Relaxed structures from a DFT study of interstitial O in ZnO (P63mc)

They can include metastable forms, forms that only their symmetry keeps from distorting, and reference structures, such as a clean host or a free molecule. Many lattices were held, and may come from another functional. Learned potentials proposed many of the starting structures, and made any amorphous part.

A supercell with the defect (37 O and 36 Zn atoms, charge +1, net moment 1 μB), relaxed in r2SCAN:
73
Lattice="1.6177 -8.4059 -5.2115 -1.6177 8.4059 -5.2115 9.7063 0 -5.2115" pbc="T T T"
O 8.141 -1.039 -13.672
Zn 9.769 -1.938 -13.017
Zn 8.379 0.723 -12.944
O 8.079 -4.633 -11.097
O 6.465 -1.855 -11.058
O 8.112 6.524 -11.064
O 9.72 -1.873 -11.047
O 8.09 0.926 -11.049
O 6.461 3.781 -10.997
O 4.812 0.912 -10.95
Zn 6.456 1.877 -10.459
Zn 6.462 -3.724 -10.432
Zn 9.703 -3.744 -10.428
Zn 4.844 -0.978 -10.385
Zn 8.09 -0.967 -10.423
Zn 1.632 -0.94 -10.422
Zn 3.198 1.902 -10.39
Zn 4.804 4.697 -10.398
Zn 8.129 4.674 -10.414
O 8.611 -6.739 -8.852
O 6.401 -3.631 -8.458
O 8.097 -0.962 -8.459
O 0.068 1.845 -8.455
O 6.476 1.876 -8.454
O 8.114 4.633 -8.453
O 1.599 4.654 -8.457
O 3.218 -3.736 -8.446
O 9.705 -3.722 -8.448
O 1.627 -0.941 -8.448
O 4.818 -0.914 -8.424
O 3.232 1.905 -8.429
O 4.82 4.684 -8.438
O 7.614 -6.244 -8.071
Zn 8.115 0.916 -7.92
Zn 4.834 0.952 -7.865
Zn 6.457 3.773 -7.883
Zn 1.631 -4.692 -7.801
Zn 4.841 -4.652 -7.827
Zn 3.231 -1.884 -7.8
Zn 6.439 -1.782 -7.793
Zn 9.742 -1.838 -7.82
Zn 1.684 0.91 -7.804
Zn -0.011 3.715 -7.834
Zn 3.214 3.758 -7.787
Zn 1.606 6.496 -7.818
Zn 4.856 6.546 -7.814
Zn 6.187 -7.621 -7.654
Zn 8.037 -4.304 -7.705
O 4.848 -4.664 -5.853
O 4.858 0.945 -5.861
O 8.159 0.881 -5.94
O 0.003 3.725 -5.865
O 3.247 -7.482 -5.842
O 1.61 -4.685 -5.827
O 3.247 -1.868 -5.827
O 6.471 -1.849 -5.825
O 1.634 0.926 -5.838
O 3.233 3.737 -5.818
O 1.621 6.523 -5.847
Zn 6.529 1.871 -5.604
Zn 1.626 -6.554 -5.224
Zn 3.227 -3.737 -5.218
Zn 8.113 -0.954 -5.225
Zn 1.629 -0.938 -5.21
Zn 4.851 -0.914 -5.211
Zn 0.026 1.875 -5.228
Zn 3.245 1.873 -5.208
Zn 1.606 4.662 -5.206
O 0.009 1.873 -3.266
O 1.641 -0.925 -3.237
O 4.847 -0.937 -3.23
O 3.186 1.878 -3.23
Zn 1.575 0.928 -2.598

A supercell with the defect (37 O and 36 Zn atoms, charge +1, net moment 1 μB), relaxed in HSE06:
73
Lattice="1.6177 -8.4059 -5.2115 -1.6177 8.4059 -5.2115 9.7063 0 -5.2115" pbc="T T T"
O 8.137 -1.04 -13.672
Zn 9.77 -1.939 -13.021
Zn 8.403 0.701 -12.929
O 8.081 -4.622 -11.1
O 6.464 -1.854 -11.057
O 8.111 6.525 -11.064
O 9.719 -1.868 -11.049
O 8.089 0.925 -11.043
O 6.46 3.776 -11
O 4.818 0.915 -10.947
Zn 6.459 -3.723 -10.434
Zn 9.708 -3.739 -10.43
Zn 4.843 -0.977 -10.385
Zn 8.088 -0.971 -10.419
Zn 1.631 -0.938 -10.423
Zn 3.199 1.903 -10.39
Zn 6.459 1.878 -10.444
Zn 4.805 4.697 -10.398
Zn 8.127 4.674 -10.414
O 8.591 -6.738 -8.844
O 6.403 -3.636 -8.458
O 8.096 -0.966 -8.456
O 0.058 1.842 -8.453
O 1.599 4.649 -8.455
O 8.117 4.634 -8.453
O 3.22 -3.737 -8.445
O 9.708 -3.722 -8.449
O 1.627 -0.94 -8.446
O 4.817 -0.916 -8.426
O 3.235 1.904 -8.431
O 6.477 1.875 -8.436
O 4.82 4.684 -8.438
O 7.633 -6.255 -8.094
Zn 4.828 0.946 -7.866
Zn 8.123 0.91 -7.918
Zn 6.458 3.782 -7.89
Zn 1.632 -4.693 -7.803
Zn 4.839 -4.654 -7.825
Zn 3.229 -1.885 -7.799
Zn 6.434 -1.784 -7.795
Zn 9.747 -1.837 -7.821
Zn 1.683 0.915 -7.809
Zn -0.011 3.711 -7.831
Zn 3.215 3.754 -7.788
Zn 1.602 6.488 -7.821
Zn 4.853 6.544 -7.814
Zn 8.038 -4.271 -7.694
Zn 6.162 -7.638 -7.637
O 4.848 -4.663 -5.851
O 4.861 0.946 -5.861
O 8.157 0.885 -5.937
O 0.002 3.727 -5.862
O 3.249 -7.48 -5.842
O 1.61 -4.686 -5.828
O 3.245 -1.868 -5.826
O 6.47 -1.849 -5.825
O 1.633 0.929 -5.84
O 3.232 3.737 -5.818
O 1.62 6.526 -5.848
Zn 6.531 1.882 -5.658
Zn 1.628 -6.554 -5.223
Zn 3.227 -3.737 -5.218
Zn 8.112 -0.953 -5.229
Zn 1.629 -0.934 -5.213
Zn 4.851 -0.913 -5.211
Zn 0.027 1.878 -5.227
Zn 3.246 1.873 -5.207
Zn 1.607 4.664 -5.207
O 0.009 1.872 -3.266
O 1.642 -0.924 -3.238
O 4.843 -0.94 -3.227
O 3.194 1.877 -3.228
Zn 1.577 0.932 -2.601

A supercell with the defect (37 O and 36 Zn atoms, charge +1, net moment 1 μB), relaxed in PBEsol:
73
Lattice="1.6177 -8.4059 -5.2115 -1.6177 8.4059 -5.2115 9.7063 0 -5.2115" pbc="T T T"
O 8.15 -1.041 -13.679
Zn 9.769 -1.931 -13.012
Zn 8.379 0.749 -12.967
O 8.08 -4.645 -11.104
O 6.469 -1.854 -11.06
O 8.102 0.923 -11.059
O 8.113 6.531 -11.063
O 9.719 -1.878 -11.043
O 4.791 0.904 -10.962
O 6.465 3.815 -10.974
Zn 6.454 1.884 -10.521
Zn 9.7 -3.751 -10.432
Zn 6.471 -3.724 -10.441
Zn 4.847 -0.977 -10.394
Zn 8.094 -0.956 -10.427
Zn 1.63 -0.935 -10.423
Zn 3.194 1.905 -10.392
Zn 4.804 4.708 -10.389
Zn 8.134 4.685 -10.401
O 8.561 -6.818 -8.827
O 6.415 -3.646 -8.462
O 8.095 -0.957 -8.461
O 0.099 1.859 -8.465
O 6.474 1.877 -8.505
O 1.604 4.661 -8.454
O 3.225 -3.735 -8.444
O 9.701 -3.732 -8.449
O 1.635 -0.943 -8.449
O 4.829 -0.921 -8.431
O 3.244 1.904 -8.434
O 8.12 4.635 -8.441
O 4.825 4.693 -8.429
O 7.648 -6.276 -7.914
Zn 8.093 0.927 -7.914
Zn 4.854 0.954 -7.877
Zn 6.46 3.756 -7.889
Zn 1.637 -4.695 -7.801
Zn 4.849 -4.66 -7.832
Zn 3.238 -1.883 -7.799
Zn 9.729 -1.851 -7.821
Zn 6.45 -1.796 -7.797
Zn 1.689 0.911 -7.806
Zn -0.007 3.715 -7.833
Zn 3.22 3.758 -7.792
Zn 1.608 6.504 -7.815
Zn 4.86 6.564 -7.819
Zn 6.183 -7.589 -7.681
Zn 8.043 -4.351 -7.699
O 4.851 -4.659 -5.854
O 4.84 0.943 -5.883
O 8.155 0.891 -5.943
O 0.003 3.731 -5.861
O 3.245 -7.48 -5.845
O 1.616 -4.681 -5.828
O 3.245 -1.867 -5.828
O 6.467 -1.84 -5.827
O 1.629 0.923 -5.841
O 3.234 3.742 -5.821
O 1.619 6.524 -5.843
Zn 6.507 1.862 -5.522
Zn 1.62 -6.553 -5.226
Zn 3.229 -3.734 -5.214
Zn 1.626 -0.938 -5.208
Zn 4.848 -0.905 -5.211
Zn 8.112 -0.941 -5.228
Zn 0.021 1.875 -5.229
Zn 3.238 1.875 -5.22
Zn 1.608 4.664 -5.205
O 0 1.873 -3.267
O 1.631 -0.934 -3.236
O 4.839 -0.927 -3.229
O 3.152 1.879 -3.245
Zn 1.56 0.92 -2.599

A supercell with the defect (37 O and 36 Zn atoms, charge +1, net moment 1 μB), relaxed in RPBE:
73
Lattice="1.6177 -8.4059 -5.2115 -1.6177 8.4059 -5.2115 9.7063 0 -5.2115" pbc="T T T"
O 8.156 -1.047 -13.682
Zn 9.777 -1.935 -13.011
Zn 8.38 0.74 -12.954
O 8.078 -4.637 -11.106
O 6.469 -1.849 -11.062
O 8.115 6.531 -11.065
O 9.721 -1.874 -11.042
O 4.785 0.9 -10.951
O 8.093 0.926 -11.047
O 6.465 3.823 -10.969
Zn 6.445 1.89 -10.53
Zn 9.701 -3.751 -10.436
Zn 6.472 -3.721 -10.444
Zn 4.847 -0.983 -10.389
Zn 8.094 -0.957 -10.425
Zn 1.634 -0.935 -10.426
Zn 3.187 1.91 -10.391
Zn 4.8 4.711 -10.386
Zn 8.138 4.687 -10.398
O 8.557 -6.821 -8.825
O 9.708 -3.733 -8.456
O 6.414 -3.639 -8.468
O 8.1 -0.962 -8.459
O 1.638 -0.945 -8.451
O 0.097 1.852 -8.464
O 6.472 1.881 -8.511
O 1.603 4.656 -8.457
O 3.226 -3.738 -8.442
O 4.826 -0.92 -8.426
O 3.242 1.911 -8.432
O 8.126 4.629 -8.437
O 4.821 4.696 -8.425
O 7.642 -6.271 -7.902
Zn 8.088 0.927 -7.926
Zn 4.853 0.958 -7.882
Zn 6.457 3.758 -7.894
Zn 1.642 -4.701 -7.794
Zn 4.857 -4.663 -7.84
Zn 3.238 -1.887 -7.796
Zn 9.739 -1.852 -7.824
Zn 6.45 -1.789 -7.792
Zn 1.694 0.907 -7.807
Zn -0.009 3.708 -7.838
Zn 3.217 3.762 -7.783
Zn 1.615 6.497 -7.819
Zn 4.865 6.57 -7.821
Zn 6.175 -7.601 -7.675
Zn 8.047 -4.335 -7.7
O 8.149 0.891 -5.952
O 4.855 -4.659 -5.862
O 4.835 0.945 -5.885
O 0.001 3.73 -5.866
O 3.241 -7.479 -5.843
O 1.617 -4.684 -5.823
O 3.247 -1.868 -5.825
O 6.469 -1.838 -5.824
O 1.625 0.922 -5.841
O 3.232 3.743 -5.813
O 1.62 6.521 -5.846
Zn 6.5 1.869 -5.529
Zn 1.61 -6.558 -5.223
Zn 3.233 -3.737 -5.217
Zn 1.629 -0.938 -5.208
Zn 4.849 -0.901 -5.214
Zn 8.115 -0.937 -5.231
Zn 0.019 1.876 -5.233
Zn 3.236 1.874 -5.22
Zn 1.603 4.662 -5.203
O -0.001 1.871 -3.27
O 1.641 -0.934 -3.235
O 4.845 -0.931 -3.234
O 3.152 1.877 -3.246
Zn 1.557 0.92 -2.597
